Relaxed structures: CaZnPH

In CaZnPH, every Zn atom was replaced by Mg, Mn or Hg. Each began in the structure of CaZnPH, and the atoms and the lattice relaxed within its symmetry.

CaZnPH (P63mc), relaxed in LDA (VASP):
{"group": "P6_3mc", "cell": {"a": 3.933, "c": 9.309}, "sites": [["Ca", "2b", "1/3", "2/3", 0.0018], ["H", "2a", 0, 0, 0.0666], ["P", "2b", "1/3", "2/3", 0.316], ["Zn", "2a", 0, 0, 0.2463]]}

CaZnPH (P63mc), relaxed in MS-B86bl (VASP):
{"group": "P6_3mc", "cell": {"a": 4.041, "c": 9.728}, "sites": [["Ca", "2b", "1/3", "2/3", 0.0002], ["H", "2a", 0, 0, 0.071], ["P", "2b", "1/3", "2/3", 0.3124], ["Zn", "2a", 0, 0, 0.2472]]}

CaMgPH (P63mc), relaxed in LDA (VASP):
{"group": "P6_3mc", "cell": {"a": 4.145, "c": 9.455}, "sites": [["Ca", "2b", "1/3", "2/3", 0.0018], ["H", "2a", 0, 0, 0.0538], ["Mg", "2a", 0, 0, 0.2523], ["P", "2b", "1/3", "2/3", 0.3229]]}

CaMgPH (P63mc), relaxed in MS-B86bl (VASP):
{"group": "P6_3mc", "cell": {"a": 4.235, "c": 9.931}, "sites": [["Ca", "2b", "1/3", "2/3", 0.9995], ["H", "2a", 0, 0, 0.0606], ["Mg", "2a", 0, 0, 0.2518], ["P", "2b", "1/3", "2/3", 0.3188]]}

CaMnPH (P63mc), spin-polarized, not the ground state, relaxed in LDA (VASP) (doubtful):
{"group": "P6_3mc", "cell": {"a": 3.652, "c": 9.716}, "sites": [["Ca", "2b", "1/3", "2/3", 0.003], ["H", "2a", 0, 0, 0.0807], ["Mn", "2a", 0, 0, 0.2479], ["P", "2b", "1/3", "2/3", 0.299]]}

CaMnPH (P63mc), spin-polarized, not the ground state, relaxed in MS-B86bl (VASP) (doubtful):
{"group": "P6_3mc", "cell": {"a": 4.136, "c": 9.905}, "sites": [["Ca", "2b", "1/3", "2/3", 0.9997], ["H", "2a", 0, 0, 0.067], ["Mn", "2a", 0, 0, 0.2498], ["P", "2b", "1/3", "2/3", 0.3142]]}

CaHgPH (P63mc), relaxed in LDA (VASP):
{"group": "P6_3mc", "cell": {"a": 4.172, "c": 9.373}, "sites": [["Ca", "2b", "1/3", "2/3", 0.0029], ["H", "2a", 0, 0, 0.0509], ["Hg", "2a", 0, 0, 0.2432], ["P", "2b", "1/3", "2/3", 0.3337]]}

CaHgPH (P63mc), relaxed in MS-B86bl (VASP):
{"group": "P6_3mc", "cell": {"a": 4.269, "c": 9.808}, "sites": [["Ca", "2b", "1/3", "2/3", 0.0014], ["H", "2a", 0, 0, 0.0573], ["Hg", "2a", 0, 0, 0.2454], ["P", "2b", "1/3", "2/3", 0.3266]]}

CaMnPH (P63mc), held on the lattice of CaZnPH, spin-polarized, relaxed in PBEsol (GPAW):
{"group": "P6_3mc", "cell": {"a": 3.976, "c": 9.454}, "sites": [["Ca", "2b", "1/3", "2/3", 0.0023], ["H", "2a", 0, 0, 0.0667], ["Mn", "2a", 0, 0, 0.2488], ["P", "2b", "1/3", "2/3", 0.3129]]}

CaMnPH (P63mc), held on the lattice of CaZnPH, spin-polarized, relaxed in MS-B86bl (VASP):
{"group": "P6_3mc", "cell": {"a": 4.041, "c": 9.725}, "sites": [["Ca", "2b", "1/3", "2/3", 0.0016], ["H", "2a", 0, 0, 0.0652], ["Mn", "2a", 0, 0, 0.2487], ["P", "2b", "1/3", "2/3", 0.3152]]}
